Relaxed surfaces of SrAg2In5 (Immm)

Miller indices refer to the conventional cell with roughly a = 4.5 Å, b = 8.4 Å, c = 11.1 Å. A slab's termination, or an adsorbate's site, needn't be the most stable one. Unless it was free, the lattice is the bulk crystal's, which may come from another functional.

A (010) slab (6 Ag, 15 In and 3 Sr atoms), relaxed in r2SCAN:
24
Lattice="4.453 0 0 0 11.0712 0 0 0 26.6902" pbc="T T F"
In 0 3.779 7.628
In 0 7.292 7.628
In 2.226 5.536 9.064
Ag 2.226 2.725 9.21
Ag 2.226 8.346 9.21
Sr 0 0 9.432
In 0 3.994 10.827
In 0 7.077 10.827
In 2.226 1.653 11.75
In 2.226 9.418 11.75
In 0 0 13.345
Ag 0 2.809 13.345
Sr 2.226 5.536 13.345
Ag 0 8.262 13.345
In 2.226 1.653 14.94
In 2.226 9.418 14.94
In 0 3.994 15.863
In 0 7.077 15.863
Sr 0 0 17.258
Ag 2.226 2.725 17.48
Ag 2.226 8.346 17.48
In 2.226 5.536 17.626
In 0 3.779 19.062
In 0 7.292 19.062

A (010) slab with OH added as an adsorbate (12 Ag, 1 H, 30 In, 1 O and 6 Sr atoms), relaxed in r2SCAN with the first 28 atoms held:
50
Lattice="8.9059 0 0 0 11.0712 0 0 0 26.6902" pbc="T T F"
In 0 3.779 6.378
In 4.453 3.779 6.378
In 0 7.292 6.378
In 4.453 7.292 6.378
In 2.226 5.536 7.814
In 6.679 5.536 7.814
Ag 2.226 2.725 7.96
Ag 6.679 2.725 7.96
Ag 2.226 8.346 7.96
Ag 6.679 8.346 7.96
Sr 0 0 8.182
Sr 4.453 0 8.182
In 0 3.994 9.577
In 4.453 3.994 9.577
In 0 7.077 9.577
In 4.453 7.077 9.577
In 2.226 1.653 10.5
In 6.679 1.653 10.5
In 2.226 9.418 10.5
In 6.679 9.418 10.5
In 0 0 12.095
In 4.453 0 12.095
Ag 0 2.809 12.095
Ag 4.453 2.809 12.095
Sr 2.226 5.536 12.095
Sr 6.679 5.536 12.095
Ag 0 8.262 12.095
Ag 4.453 8.262 12.095
In 2.226 9.411 13.629
In 2.226 1.607 13.654
In 6.68 1.594 13.71
In 6.68 9.474 13.715
In 4.487 4.045 14.584
In 8.872 4.045 14.584
In 4.455 7.149 14.648
In 8.903 7.149 14.648
Ag 2.227 2.968 16.023
Sr 0.177 0.017 16.148
Sr 4.276 0.017 16.147
Ag 6.68 2.663 16.229
In 6.679 5.503 16.205
Ag 2.226 8.234 16.152
Ag 6.679 8.368 16.242
In 2.227 5.588 16.817
O 2.227 10.513 17.277
In 4.529 3.754 17.788
In 8.83 3.754 17.788
In 4.63 7.193 17.898
In 8.729 7.192 17.898
H 2.227 10.276 18.21

A (010) slab with O2H added as an adsorbate (12 Ag, 1 H, 30 In, 2 O and 6 Sr atoms), relaxed in r2SCAN with the first 28 atoms held:
51
Lattice="8.9059 0 0 0 11.0712 0 0 0 26.6902" pbc="T T F"
In 0 3.779 6.378
In 4.453 3.779 6.378
In 0 7.292 6.378
In 4.453 7.292 6.378
In 2.226 5.536 7.814
In 6.679 5.536 7.814
Ag 2.226 2.725 7.96
Ag 6.679 2.725 7.96
Ag 2.226 8.346 7.96
Ag 6.679 8.346 7.96
Sr 0 0 8.182
Sr 4.453 0 8.182
In 0 3.994 9.577
In 4.453 3.994 9.577
In 0 7.077 9.577
In 4.453 7.077 9.577
In 2.226 1.653 10.5
In 6.679 1.653 10.5
In 2.226 9.418 10.5
In 6.679 9.418 10.5
In 0 0 12.095
In 4.453 0 12.095
Ag 0 2.809 12.095
Ag 4.453 2.809 12.095
Sr 2.226 5.536 12.095
Sr 6.679 5.536 12.095
Ag 0 8.262 12.095
Ag 4.453 8.262 12.095
In 2.222 1.64 13.658
In 6.691 1.608 13.705
In 2.218 9.443 13.668
In 6.695 9.477 13.705
In 4.535 3.95 14.636
In 8.85 3.977 14.622
In 4.553 7.047 14.59
In 8.822 7.025 14.594
Ag 2.234 3.042 16.029
Ag 2.224 7.951 15.962
Sr 4.356 11.053 16.109
Sr 0.173 0.023 16.237
Ag 6.73 2.696 16.24
Ag 6.747 8.397 16.222
In 6.596 5.557 16.405
O 2.301 0.36 17.223
In 2.415 5.507 17.274
In 8.809 3.825 17.844
In 8.848 7.264 17.793
In 4.525 7.603 17.766
In 4.6 3.54 17.892
H 2.008 9.775 18.21
O 1.587 10.655 18.26

A (010) slab (12 Ag, 30 In and 6 Sr atoms), relaxed in r2SCAN with the first 28 atoms held:
48
Lattice="8.9059 0 0 0 11.0712 0 0 0 26.6902" pbc="T T F"
In 0 3.779 6.378
In 4.453 3.779 6.378
In 0 7.292 6.378
In 4.453 7.292 6.378
In 2.226 5.536 7.814
In 6.679 5.536 7.814
Ag 2.226 2.725 7.96
Ag 6.679 2.725 7.96
Ag 2.226 8.346 7.96
Ag 6.679 8.346 7.96
Sr 0 0 8.182
Sr 4.453 0 8.182
In 0 3.994 9.577
In 4.453 3.994 9.577
In 0 7.077 9.577
In 4.453 7.077 9.577
In 2.226 1.653 10.5
In 6.679 1.653 10.5
In 2.226 9.418 10.5
In 6.679 9.418 10.5
In 0 0 12.095
In 4.453 0 12.095
Ag 0 2.809 12.095
Ag 4.453 2.809 12.095
Sr 2.226 5.536 12.095
Sr 6.679 5.536 12.095
Ag 0 8.262 12.095
Ag 4.453 8.262 12.095
In 2.227 1.635 13.695
In 6.679 1.636 13.693
In 2.226 9.441 13.696
In 6.679 9.44 13.695
In 0 3.984 14.594
In 4.452 3.987 14.594
In 0 7.098 14.596
In 4.451 7.092 14.594
Sr -0.001 0.008 16.008
Sr 4.452 0.005 16.01
Ag 2.225 2.726 16.236
Ag 6.68 2.724 16.235
In 2.225 5.542 16.238
In 6.681 5.542 16.235
Ag 2.227 8.358 16.241
Ag 6.678 8.36 16.24
In 4.455 3.845 17.796
In 8.904 3.841 17.798
In 4.455 7.239 17.799
In 8.904 7.245 17.8
